Relaxed point defects in CuHg2AlSe4 (I-4)

Each is one defect in a periodic cell, named by the atoms that it adds and removes. Nearby atoms may have rearranged, and its site needn't be the most stable one. Unless it was free, the lattice is the bulk crystal's, which may come from another functional.

Cu in place of one Al atom (Al5Cu7Hg12Se24, charge -2), relaxed in r2SCAN:
48
Lattice="2.9578 -8.8735 -5.7653 2.9578 8.8735 -5.7653 8.8735 -2.9578 5.7653" pbc="T T T"
Al 8.874 -0.006 -8.649
Hg 5.902 2.947 -8.603
Hg 6.008 -3 -8.518
Se 7.701 -4.449 -7.188
Se 4.184 -1.481 -7.224
Se 10.128 -1.488 -7.226
Se 7.635 1.444 -7.192
Se 4.188 4.465 -7.189
Hg 5.958 -5.821 -5.852
Cu 8.849 -2.939 -5.768
Hg 11.796 0.006 -5.779
Cu 2.959 8.853 -5.758
Hg 5.813 0.039 -5.689
Se 10.385 -4.194 -4.366
Se 7.383 4.14 -4.353
Se 7.37 -7.639 -4.339
Se 4.424 -4.2 -4.299
Se 7.374 -1.704 -4.332
Se 13.298 -1.718 -4.333
Se 10.34 1.703 -4.316
Se 4.449 1.784 -4.341
Se 4.455 7.619 -4.327
Hg 2.995 0.083 -3.017
Hg 8.881 -5.907 -2.947
Al 11.826 -2.97 -2.895
Al 5.904 -2.928 -2.884
Cu 5.926 2.956 -2.894
Al 11.811 2.952 -2.876
Hg 8.757 0.041 -2.759
Se 7.167 -4.421 -1.468
Se 10.592 -1.487 -1.469
Se 4.672 -1.448 -1.46
Se 10.589 -7.404 -1.444
Se 1.25 1.477 -1.41
Se 7.093 1.5 -1.409
Se 10.581 4.419 -1.43
Hg 8.857 2.838 -0.057
Cu 5.921 -5.895 -0.014
Cu 11.828 -5.915 0.004
Hg 3.057 -2.989 0.046
Hg 8.881 -2.949 -0.017
Cu 5.949 -0.008 0.022
Cu 11.823 -0.021 -0.005
Se 10.323 -4.686 1.441
Se 7.432 -1.247 1.467
Se 10.382 1.243 1.484
Hg 5.88 -3.049 2.75
Al 8.91 -0.005 2.905

Cu in place of one Al atom (Al5Cu7Hg12Se24, charge -1, atomic moments summing to 0.8 μB), relaxed in r2SCAN:
48
Lattice="2.9578 -8.8735 -5.7653 2.9578 8.8735 -5.7653 8.8735 -2.9578 5.7653" pbc="T T T"
Al 8.869 -0.012 -8.642
Hg 5.903 2.952 -8.604
Hg 6.008 -3 -8.537
Se 7.709 -4.453 -7.165
Se 4.191 -1.488 -7.217
Se 10.127 -1.496 -7.222
Se 7.635 1.451 -7.189
Se 4.188 4.462 -7.184
Hg 5.951 -5.834 -5.84
Cu 2.951 -2.954 -5.754
Hg 11.803 -0.004 -5.785
Cu 2.961 8.851 -5.752
Cu 8.861 -2.944 -5.745
Hg 5.823 0.04 -5.719
Se 7.385 4.153 -4.353
Se 7.362 -7.643 -4.331
Se 4.424 -4.206 -4.309
Se 10.391 -4.202 -4.349
Se 7.374 -1.7 -4.339
Se 13.306 -1.713 -4.33
Se 10.338 1.704 -4.32
Se 4.444 1.764 -4.333
Se 4.455 7.606 -4.33
Hg 2.975 0.074 -3.002
Hg 8.881 -5.918 -2.941
Al 11.837 -2.965 -2.893
Al 5.904 -2.937 -2.889
Cu 5.924 2.967 -2.894
Al 11.812 2.955 -2.877
Hg 8.768 0.048 -2.791
Se 7.168 -4.425 -1.47
Se 10.587 -1.481 -1.464
Se 4.673 -1.444 -1.467
Se 10.587 -7.401 -1.441
Se 1.247 1.475 -1.412
Se 7.084 1.502 -1.404
Se 10.581 4.426 -1.432
Hg 8.861 2.856 -0.065
Cu 5.923 -5.89 -0.01
Hg 3.054 -2.977 0.02
Hg 8.876 -2.956 -0.022
Cu 5.943 0 0.026
Cu 11.825 -0.024 0.005
Se 10.323 -4.683 1.438
Se 7.429 -1.241 1.454
Se 10.382 1.245 1.475
Hg 5.884 -3.04 2.76
Al 8.903 -0.002 2.906

Hg in place of one Se atom (Al6Cu6Hg13Se23, charge -2), relaxed in r2SCAN:
48
Lattice="2.9578 -8.8735 -5.7653 2.9578 8.8735 -5.7653 8.8735 -2.9578 5.7653" pbc="T T T"
Cu 5.901 -0.027 -11.439
Se 7.39 -1.229 -9.99
Hg 5.855 -2.913 -8.523
Al 8.78 -0.021 -8.442
Se 7.721 -4.381 -7.269
Se 4.128 -1.413 -7.168
Se 4.213 4.54 -7.24
Se 10.111 -1.505 -7.105
Se 7.542 1.469 -7.059
Hg 6.014 -5.861 -5.867
Cu 2.985 -2.961 -5.711
Cu 8.893 2.973 -5.708
Cu 8.916 -3.046 -5.619
Hg 5.893 -0.174 -5.588
Se 4.363 1.772 -4.561
Se 10.575 -4.296 -4.418
Se 10.533 1.805 -4.376
Se 7.364 4.306 -4.371
Se 4.498 -4.202 -4.301
Se 13.313 -1.701 -4.284
Se 7.493 -1.714 -4.213
Se 7.26 -7.619 -4.068
Hg 8.006 1.151 -3.161
Al 5.895 2.86 -3.067
Hg 9.026 -5.807 -2.955
Hg 2.98 -5.904 -2.862
Al 5.987 -2.95 -2.869
Al 11.747 -2.904 -2.872
Hg 3.02 0.139 -2.911
Hg 8.917 5.874 -2.788
Se 10.429 -1.288 -1.741
Se 10.648 -7.412 -1.415
Se 7.188 -4.445 -1.43
Se 4.723 -1.425 -1.441
Se 10.655 4.434 -1.4
Se 1.277 1.442 -1.314
Hg 6.28 1.686 -0.745
Hg 9.037 2.161 -0.537
Hg 9.011 -2.86 -0.25
Cu 11.687 0.036 -0.222
Hg 8.906 -8.866 -0.006
Hg 2.925 -2.854 -0.016
Cu 5.562 -0.421 0.581
Se 10.428 -4.538 1.393
Se 7.524 -1.318 1.515
Se 10.518 1.137 1.626
Al 8.949 -5.764 2.821
Al 8.965 -0.018 2.967

Hg in place of one Se atom (Al6Cu6Hg13Se23, charge -1, atomic moments summing to 0.6 μB), relaxed in r2SCAN:
48
Lattice="2.9578 -8.8735 -5.7653 2.9578 8.8735 -5.7653 8.8735 -2.9578 5.7653" pbc="T T T"
Cu 5.925 -0.005 -11.465
Hg 5.952 -3.015 -8.547
Al 8.78 -0.02 -8.497
Se 7.774 -4.535 -7.234
Se 4.153 -1.482 -7.215
Se 4.203 4.522 -7.229
Se 10.098 -1.494 -7.132
Se 7.547 1.46 -7.094
Hg 5.983 -5.912 -5.799
Cu 2.979 -2.98 -5.738
Cu 8.9 -3.026 -5.691
Hg 5.876 -0.193 -5.681
Hg 11.819 -0.006 -5.703
Cu 8.892 2.951 -5.724
Se 4.393 1.74 -4.506
Se 7.368 4.288 -4.4
Se 4.489 -4.21 -4.315
Se 10.474 -4.187 -4.299
Se 7.481 -1.73 -4.259
Se 13.324 -1.709 -4.285
Se 10.435 1.749 -4.312
Se 4.426 7.621 -4.258
Se 7.292 -7.632 -4.118
Hg 7.913 0.999 -3.203
Al 5.969 2.825 -3.064
Hg 2.97 -5.892 -2.866
Hg 8.989 -5.841 -2.871
Al 5.976 -2.953 -2.887
Hg 2.965 0.101 -2.946
Hg 8.835 5.935 -2.871
Al 11.788 -2.861 -2.809
Se 10.449 -1.269 -1.672
Se 4.719 -1.412 -1.479
Se 10.652 4.506 -1.474
Se 10.611 -7.437 -1.404
Se 7.164 -4.438 -1.423
Se 1.271 1.468 -1.37
Hg 6.622 1.702 -0.625
Hg 9.03 -2.897 -0.251
Cu 11.752 -0.003 -0.161
Hg 2.941 -2.849 -0.064
Hg 9.055 2.816 -0.11
Cu 5.593 -0.397 0.486
Se 10.396 -4.599 1.382
Se 7.518 -1.326 1.469
Se 10.46 1.156 1.538
Al 8.919 -5.825 2.821
Al 8.913 -0.01 2.933

Hg in place of one Al atom (Al5Cu6Hg13Se24, charge -1), loosely relaxed in r2SCAN:
48
Lattice="2.9578 -8.8735 -5.7653 2.9578 8.8735 -5.7653 8.8735 -2.9578 5.7653" pbc="T T T"
Cu 5.915 -0.01 -11.512
Hg 5.96 -2.962 -8.574
Al 8.876 -0.012 -8.642
Hg 5.89 2.959 -8.606
Se 4.152 -1.5 -7.227
Se 10.13 -1.482 -7.208
Se 7.637 1.452 -7.203
Se 4.17 4.464 -7.19
Se 7.556 -4.308 -7.011
Hg 5.891 -5.883 -5.769
Hg 5.865 -0.02 -5.79
Cu 8.893 -2.873 -5.689
Se 4.287 1.624 -4.516
Se 7.54 4.291 -4.527
Se 10.394 -4.188 -4.361
Se 7.373 -7.645 -4.325
Se 4.408 -4.186 -4.281
Se 7.364 -1.666 -4.312
Se 13.307 -1.717 -4.323
Se 10.346 1.7 -4.339
Se 4.447 7.623 -4.321
Hg 8.919 -5.928 -2.961
Hg 2.938 0.01 -2.97
Al 11.831 -2.963 -2.89
Al 5.904 -2.924 -2.882
Al 11.801 2.948 -2.884
Hg 5.915 2.956 -2.905
Hg 8.863 5.868 -2.927
Hg 8.808 0.05 -2.836
Se 7.209 -4.415 -1.519
Se 10.551 -1.502 -1.499
Se 4.68 -1.43 -1.463
Se 10.598 -7.409 -1.44
Se 1.256 1.463 -1.404
Se 10.598 4.427 -1.424
Se 7.237 1.367 -1.232
Cu 6.008 -5.923 -0.104
Cu 11.734 0.007 -0.083
Hg 8.873 -8.877 -0.014
Cu 11.816 -5.924 0.015
Hg 8.869 -2.957 -0.018
Hg 2.987 -2.925 -0.023
Hg 8.926 2.916 0.008
Cu 5.919 -0.082 0.104
Se 10.301 -4.702 1.426
Se 7.458 -1.272 1.499
Se 10.398 1.234 1.494
Al 8.921 -0.006 2.918

Al in place of one Se atom (Al7Cu6Hg12Se23, charge +1), relaxed in r2SCAN:
48
Lattice="2.9578 -8.8735 -5.7653 2.9578 8.8735 -5.7653 8.8735 -2.9578 5.7653" pbc="T T T"
Hg 6.081 -3.074 -8.559
Hg 5.937 2.91 -8.645
Se 4.24 -1.574 -7.268
Se 4.187 4.486 -7.3
Se 7.806 -4.593 -7.167
Se 10.135 -1.447 -7.195
Se 7.663 1.455 -7.2
Hg 5.861 -0.03 -5.873
Hg 5.923 -5.899 -5.82
Cu 2.991 -3.003 -5.805
Cu 8.938 -2.912 -5.762
Cu 8.904 2.929 -5.75
Hg 11.766 0.008 -5.602
Hg 5.73 5.704 -5.531
Se 4.266 1.807 -4.676
Se 7.398 -7.648 -4.36
Se 13.34 -1.751 -4.353
Se 4.458 -4.22 -4.343
Se 10.313 -4.229 -4.317
Se 10.323 1.726 -4.252
Se 7.393 4.095 -4.29
Se 4.441 7.632 -4.319
Se 7.407 -1.449 -4.102
Hg 2.782 0.23 -3.152
Al 5.799 2.711 -3.039
Al 5.94 -8.876 -2.887
Al 5.942 -2.974 -2.938
Al 11.888 -3.01 -2.916
Hg 8.863 -5.989 -2.82
Al 6.503 0.242 -2.425
Hg 8.98 0.965 -1.765
Se 10.509 -1.52 -1.711
Se 4.679 -1.354 -1.6
Se 7.122 -4.446 -1.457
Se 10.61 4.468 -1.489
Se 10.557 -7.455 -1.394
Se 1.231 1.493 -1.418
Cu 11.557 0.09 -0.296
Hg 8.981 -2.988 -0.21
Cu 0.011 -0.032 -0.021
Hg 8.913 3.043 0.124
Cu 5.775 -0.338 0.214
Se 10.395 -4.658 1.336
Se 7.519 -1.318 1.405
Se 10.4 1.238 1.504
Al 8.894 -5.833 2.78
Hg 5.898 -2.936 2.873
Al 8.867 0.019 2.903

Al in place of one Se atom (Al7Cu6Hg12Se23, charge +3), loosely relaxed in r2SCAN:
48
Lattice="2.9578 -8.8735 -5.7653 2.9578 8.8735 -5.7653 8.8735 -2.9578 5.7653" pbc="T T T"
Se 7.366 -1.152 -10.019
Hg 6.003 -3.027 -8.597
Se 7.772 -4.512 -7.151
Se 4.105 -1.57 -7.242
Se 10.142 -1.429 -7.158
Se 7.765 1.55 -7.176
Se 4.252 4.421 -7.209
Hg 6.043 -0.164 -6.4
Cu 8.998 -2.971 -5.787
Cu 14.752 -2.95 -5.763
Hg 6.036 -5.956 -5.71
Cu 3.005 -3.072 -5.744
Cu 8.996 2.943 -5.651
Hg 11.816 -0.058 -5.614
Hg 5.625 5.814 -5.489
Se 7.489 4.311 -4.363
Se 7.491 -7.684 -4.347
Se 4.503 -4.277 -4.344
Se 10.346 -4.232 -4.295
Se 13.328 -1.745 -4.265
Se 7.362 -1.617 -4.258
Se 4.603 1.547 -4.256
Se 10.351 1.677 -4.161
Al 6.008 -0.022 -3.078
Al 5.971 3.085 -3.018
Al 6.001 -8.836 -2.868
Hg 3.011 -5.939 -2.917
Al 5.992 -3.091 -2.907
Hg 2.447 0.009 -2.884
Hg 8.908 -5.988 -2.818
Al 11.773 -2.897 -2.842
Hg 8.2 1.32 -2.577
Se 10.387 -1.346 -1.713
Se 4.739 -1.407 -1.602
Se 10.586 4.463 -1.451
Se 10.559 -7.458 -1.364
Se 7.198 -4.494 -1.411
Se 1.212 1.581 -1.304
Cu 11.583 0.066 -0.319
Hg 9.072 -2.99 -0.243
Cu 5.759 -0.454 0.293
Hg 9.238 3.165 0.395
Se 10.356 -4.764 1.361
Se 7.597 -1.338 1.39
Se 10.456 1.133 1.481
Al 8.895 -5.901 2.915
Hg 5.964 -2.769 2.904
Al 8.844 0.016 2.922

Al in place of one Se atom (Al7Cu6Hg12Se23, charge +5), loosely relaxed in r2SCAN:
48
Lattice="2.9578 -8.8735 -5.7653 2.9578 8.8735 -5.7653 8.8735 -2.9578 5.7653" pbc="T T T"
Se 7.346 -1.08 -10.047
Hg 5.976 -2.877 -8.582
Se 4.063 -1.523 -7.207
Se 10.144 -1.377 -7.174
Se 7.784 1.64 -7.242
Se 4.239 4.397 -7.165
Se 7.645 -4.425 -7.128
Hg 5.921 0.089 -6.636
Cu 8.947 -2.902 -5.851
Cu 14.698 -2.892 -5.763
Hg 6 -6.014 -5.656
Cu 3.015 -3.07 -5.739
Hg 11.775 0.06 -5.641
Cu 8.93 3.011 -5.639
Hg 5.613 5.905 -5.524
Se 7.535 -7.679 -4.373
Se 10.312 -4.199 -4.356
Se 7.287 -1.773 -4.405
Se 7.498 4.424 -4.355
Se 4.519 -4.256 -4.349
Se 13.265 -1.671 -4.292
Se 4.676 1.575 -4.197
Se 10.228 1.706 -4.182
Al 6.083 -0.079 -3.188
Al 5.733 3.455 -3.191
Hg 2.962 -5.877 -2.962
Al 6.009 -8.802 -2.901
Hg 8.96 -5.977 -2.872
Al 11.764 -2.93 -2.915
Al 5.983 -3.146 -2.84
Hg 2.366 -0.075 -2.815
Al 11.773 2.909 -2.768
Hg 8.841 -0.032 -2.736
Se 4.772 -1.362 -1.65
Se 10.57 -7.419 -1.369
Se 7.235 -4.534 -1.396
Se 10.547 -1.53 -1.382
Se 10.57 4.489 -1.442
Se 1.205 1.589 -1.303
Cu 11.731 0.023 -0.101
Hg 8.938 -3.121 0.03
Cu 5.82 -0.41 0.208
Hg 9.253 3.193 0.404
Se 10.336 -4.883 1.439
Se 7.603 -1.261 1.404
Se 10.49 1.21 1.529
Al 8.888 0.063 2.937
Hg 6.014 -2.697 2.965

Al in place of one Se atom (Al7Cu6Hg12Se23, charge -1), loosely relaxed in r2SCAN:
48
Lattice="2.9578 -8.8735 -5.7653 2.9578 8.8735 -5.7653 8.8735 -2.9578 5.7653" pbc="T T T"
Hg 5.885 -2.846 -8.657
Hg 5.912 2.918 -8.635
Se 7.613 -4.334 -7.252
Se 10.19 -1.449 -7.255
Se 4.207 -1.447 -7.162
Se 7.648 1.46 -7.167
Se 4.252 4.52 -7.23
Hg 5.909 -5.803 -5.881
Cu 8.998 -2.969 -5.826
Cu 2.965 -2.963 -5.749
Hg 5.993 -0.087 -5.657
Hg 11.828 0.044 -5.722
Cu 8.896 2.94 -5.704
Se 4.379 1.727 -4.523
Se 7.441 -1.849 -4.4
Se 13.35 -1.72 -4.357
Se 4.508 7.664 -4.352
Se 7.378 -7.514 -4.293
Se 4.425 -4.209 -4.291
Se 10.464 -4.122 -4.332
Se 10.38 1.691 -4.285
Se 7.36 4.12 -4.266
Hg 2.926 0.111 -2.995
Al 5.938 -8.838 -2.869
Hg 9.006 -5.775 -2.904
Al 5.972 -2.966 -2.926
Al 11.892 -2.93 -2.868
Al 5.698 2.896 -2.892
Hg 8.627 0.111 -2.598
Se 4.721 -1.412 -1.503
Se 10.682 -1.425 -1.517
Se 10.609 -7.396 -1.443
Se 7.141 -4.439 -1.417
Al 6.86 1.267 -1.363
Se 1.235 1.486 -1.418
Se 10.546 4.339 -1.374
Hg 8.994 -2.94 -0.218
Cu 11.805 0.114 -0.082
Hg 8.535 2.6 -0.116
Hg 3.034 -2.983 0.046
Cu 11.824 5.857 -0.029
Cu 5.693 -0.254 0.317
Se 10.346 -4.638 1.412
Se 7.517 -1.263 1.415
Se 10.43 1.281 1.493
Al 8.867 -5.866 2.862
Hg 5.998 -3.03 2.888
Al 8.947 0.056 2.884

Al in place of one Se atom (Al7Cu6Hg12Se23, charge -3), loosely relaxed in r2SCAN:
48
Lattice="2.9578 -8.8735 -5.7653 2.9578 8.8735 -5.7653 8.8735 -2.9578 5.7653" pbc="T T T"
Hg 5.867 -2.891 -8.682
Al 8.874 0.014 -8.575
Hg 5.886 2.935 -8.608
Se 7.632 -4.33 -7.292
Se 4.193 -1.453 -7.18
Se 10.18 -1.471 -7.223
Se 4.171 4.452 -7.25
Se 7.596 1.446 -7.147
Hg 6.014 -5.82 -5.845
Cu 2.97 -2.971 -5.757
Cu 8.967 -2.98 -5.802
Hg 11.826 0.02 -5.729
Cu 8.84 2.969 -5.74
Hg 5.926 -0.062 -5.603
Se 4.383 1.818 -4.545
Se 7.392 -1.852 -4.404
Se 10.429 1.769 -4.37
Se 4.433 -4.232 -4.303
Se 10.446 -4.166 -4.339
Se 13.328 -1.743 -4.339
Se 7.368 4.229 -4.319
Se 4.533 7.623 -4.307
Se 7.36 -7.59 -4.234
Hg 3.014 0.123 -2.976
Hg 8.978 -5.814 -2.893
Al 5.929 -2.955 -2.916
Al 11.841 -2.948 -2.866
Al 5.839 2.922 -2.935
Hg 9.001 5.715 -2.753
Hg 8.601 0.299 -2.706
Se 10.588 -1.45 -1.556
Se 4.761 -1.382 -1.462
Se 10.621 -7.427 -1.437
Se 7.128 -4.427 -1.438
Se 1.289 1.493 -1.377
Al 6.784 1.275 -1.349
Se 10.719 4.292 -1.302
Hg 8.57 2.652 -0.309
Hg 3.056 -2.955 -0.141
Hg 8.925 -2.899 -0.146
Cu 11.686 0.077 -0.091
Cu 0.068 -0.027 0.035
Cu 5.866 -0.12 0.29
Se 10.376 -4.621 1.401
Se 7.445 -1.345 1.541
Se 10.349 1.256 1.493
Al 8.917 -5.871 2.832
Al 8.939 -0.012 2.911

Al in place of one Se atom (Al7Cu6Hg12Se23, charge +2, atomic moments summing to 0.6 μB), loosely relaxed in r2SCAN:
48
Lattice="2.9578 -8.8735 -5.7653 2.9578 8.8735 -5.7653 8.8735 -2.9578 5.7653" pbc="T T T"
Se 7.406 -1.154 -10.015
Hg 5.958 -3.028 -8.649
Se 7.762 -4.484 -7.173
Se 4.12 -1.581 -7.242
Se 10.206 -1.437 -7.182
Se 7.789 1.545 -7.188
Se 4.23 4.415 -7.201
Hg 6.09 -0.199 -6.424
Cu 2.994 -3.091 -5.754
Cu 9.017 -2.945 -5.793
Cu 2.97 -8.821 -5.722
Hg 6.042 -5.938 -5.717
Cu 9.017 2.92 -5.619
Hg 11.7 0.065 -5.526
Hg 5.636 5.788 -5.503
Se 4.524 1.574 -4.36
Se 7.516 -7.649 -4.338
Se 4.502 -4.268 -4.33
Se 10.403 -4.224 -4.338
Se 13.314 -1.707 -4.296
Se 7.412 -1.624 -4.263
Se 7.479 4.291 -4.338
Se 10.217 1.637 -4.03
Al 6.043 0.04 -3.186
Al 5.887 3.074 -3.059
Al 6.046 -8.846 -2.87
Hg 2.992 -5.941 -2.904
Al 6.005 -3.066 -2.916
Al 11.805 -2.915 -2.864
Hg 2.457 -0.014 -2.93
Al 11.811 2.958 -2.867
Hg 8.989 -5.911 -2.839
Hg 7.936 1.453 -2.049
Se 10.473 -1.368 -1.668
Se 4.769 -1.34 -1.662
Se 10.549 -7.486 -1.366
Se 7.18 -4.501 -1.413
Se 10.681 4.486 -1.404
Se 1.243 1.574 -1.328
Hg 9.053 -2.981 -0.274
Cu 11.725 -0.074 -0.169
Hg 8.971 2.906 0.052
Cu 5.789 -0.387 0.247
Se 10.324 -4.793 1.339
Se 7.593 -1.321 1.375
Se 10.465 1.137 1.482
Hg 6.069 -2.842 2.949
Al 8.871 0.022 2.909

Al in place of one Se atom (Al7Cu6Hg12Se23, charge -2, atomic moments summing to 0.5 μB), loosely relaxed in r2SCAN:
48
Lattice="2.9578 -8.8735 -5.7653 2.9578 8.8735 -5.7653 8.8735 -2.9578 5.7653" pbc="T T T"
Hg 5.854 -2.875 -8.667
Al 8.882 0.015 -8.599
Hg 5.912 2.918 -8.629
Se 7.612 -4.325 -7.269
Se 10.18 -1.471 -7.229
Se 4.186 -1.444 -7.171
Se 4.223 4.485 -7.243
Se 7.618 1.442 -7.148
Hg 5.981 -5.824 -5.853
Cu 8.968 -2.981 -5.797
Cu 2.993 8.826 -5.754
Cu 2.973 -2.967 -5.744
Cu 8.867 2.958 -5.734
Hg 5.941 -0.084 -5.619
Se 4.371 1.774 -4.525
Se 7.417 -1.842 -4.385
Se 10.45 1.756 -4.367
Se 4.436 -4.229 -4.298
Se 10.455 -4.153 -4.334
Se 13.339 -1.742 -4.338
Se 7.356 4.169 -4.302
Se 4.516 7.631 -4.323
Se 7.368 -7.564 -4.249
Hg 2.985 0.112 -2.966
Hg 8.995 -5.803 -2.903
Al 5.952 -2.964 -2.918
Al 11.841 -2.928 -2.857
Al 5.768 2.91 -2.903
Hg 8.952 5.762 -2.813
Hg 8.608 0.34 -2.733
Se 10.592 -1.408 -1.565
Se 4.725 -1.425 -1.473
Se 10.632 -7.413 -1.443
Se 7.146 -4.431 -1.428
Se 1.274 1.482 -1.387
Al 6.798 1.275 -1.336
Se 10.633 4.33 -1.35
Hg 8.961 -2.897 -0.172
Hg 8.567 2.615 -0.228
Cu 11.742 0.082 -0.109
Hg 8.896 -8.865 0.023
Hg 3.039 -2.969 -0.046
Cu 5.792 -0.182 0.295
Se 10.379 -4.612 1.409
Se 7.473 -1.325 1.507
Se 10.393 1.253 1.488
Al 8.91 -5.855 2.847
Al 8.952 0.007 2.899

Al in place of one Cu atom (Al7Cu5Hg12Se24, charge +2), loosely relaxed in r2SCAN:
48
Lattice="2.9578 -8.8735 -5.7653 2.9578 8.8735 -5.7653 8.8735 -2.9578 5.7653" pbc="T T T"
Hg 5.792 -3.049 -8.585
Se 7.618 -4.426 -7.215
Se 4.212 -1.456 -7.198
Se 10.051 -1.456 -7.212
Se 7.624 1.482 -7.173
Se 4.182 4.39 -7.216
Cu 8.838 -2.948 -5.775
Cu 2.959 2.912 -5.768
Hg 5.911 0.006 -5.72
Cu 8.876 2.955 -5.73
Hg 6.023 -5.848 -5.622
Se 13.296 -1.685 -4.391
Se 4.432 7.597 -4.357
Se 7.423 -7.656 -4.323
Se 4.444 -4.16 -4.347
Se 10.334 -4.177 -4.349
Se 7.388 -1.717 -4.326
Se 4.435 1.721 -4.309
Se 10.367 1.734 -4.297
Se 7.387 4.194 -4.306
Hg 3.047 -0.101 -2.964
Al 5.891 -8.814 -2.89
Hg 3.059 -5.865 -2.852
Hg 8.851 -5.881 -2.871
Al 5.933 -2.952 -2.87
Al 11.84 -2.998 -2.905
Hg 8.881 -0.022 -2.899
Al 5.913 2.954 -2.857
Se 10.617 -7.367 -1.452
Se 10.632 -1.494 -1.48
Se 7.138 -4.441 -1.418
Se 4.706 -1.482 -1.405
Se 1.281 1.478 -1.401
Se 7.174 1.475 -1.446
Se 10.558 4.424 -1.41
Hg 8.777 -8.737 -0.166
Hg 3.022 -3.075 -0.147
Hg 8.898 -2.957 -0.091
Cu 11.831 -5.883 -0.005
Cu 5.959 0.003 -0.001
Hg 8.774 2.874 0.14
Se 10.339 -4.662 1.421
Se 7.427 -1.27 1.414
Se 10.34 1.163 1.43
Hg 5.823 -2.851 2.785
Al 8.923 -5.913 2.886
Al 8.832 -0.025 2.896
Al 8.875 -2.965 5.755

Al in place of one Hg atom (Al7Cu6Hg11Se24, charge +1), loosely relaxed in r2SCAN:
48
Lattice="2.9578 -8.8735 -5.7653 2.9578 8.8735 -5.7653 8.8735 -2.9578 5.7653" pbc="T T T"
Hg 5.971 -2.996 -8.667
Hg 5.839 2.982 -8.668
Al 8.841 -0.05 -8.589
Se 7.666 -4.493 -7.204
Se 10.136 -1.481 -7.173
Se 4.173 4.443 -7.182
Se 4.359 -1.326 -7.086
Se 7.467 1.331 -7.08
Hg 5.932 -5.946 -5.774
Cu 3.042 -2.909 -5.76
Cu 8.853 -2.933 -5.753
Al 5.919 -0.005 -5.762
Cu 2.98 2.876 -5.769
Cu 8.814 2.933 -5.801
Se 7.244 -1.587 -4.455
Se 13.313 -1.722 -4.355
Se 4.587 1.561 -4.449
Se 10.368 1.735 -4.383
Se 7.34 -7.637 -4.251
Se 4.435 -4.236 -4.327
Se 10.378 -4.174 -4.292
Se 7.395 4.205 -4.339
Se 4.438 7.63 -4.329
Hg 8.887 -5.916 -2.88
Al 5.861 -2.932 -2.905
Al 11.856 -2.908 -2.855
Hg 2.915 -0.063 -2.897
Hg 8.901 0.069 -2.898
Al 5.966 2.926 -2.904
Se 7.1 -4.431 -1.486
Se 1.269 1.476 -1.46
Se 10.665 -7.35 -1.445
Se 4.671 -1.459 -1.427
Se 10.535 -1.491 -1.443
Se 7.152 1.462 -1.409
Se 10.599 4.43 -1.442
Hg 8.923 -8.834 -0.047
Hg 2.955 -2.958 -0.014
Hg 8.791 -2.98 0
Cu 0.019 0 -0.024
Hg 8.879 2.97 -0.003
Cu 5.876 0.022 0.055
Se 10.327 -4.69 1.39
Se 7.401 -1.215 1.446
Se 10.395 1.234 1.43
Al 8.869 -5.917 2.872
Hg 5.931 -2.954 2.876
Al 8.905 0.015 2.878
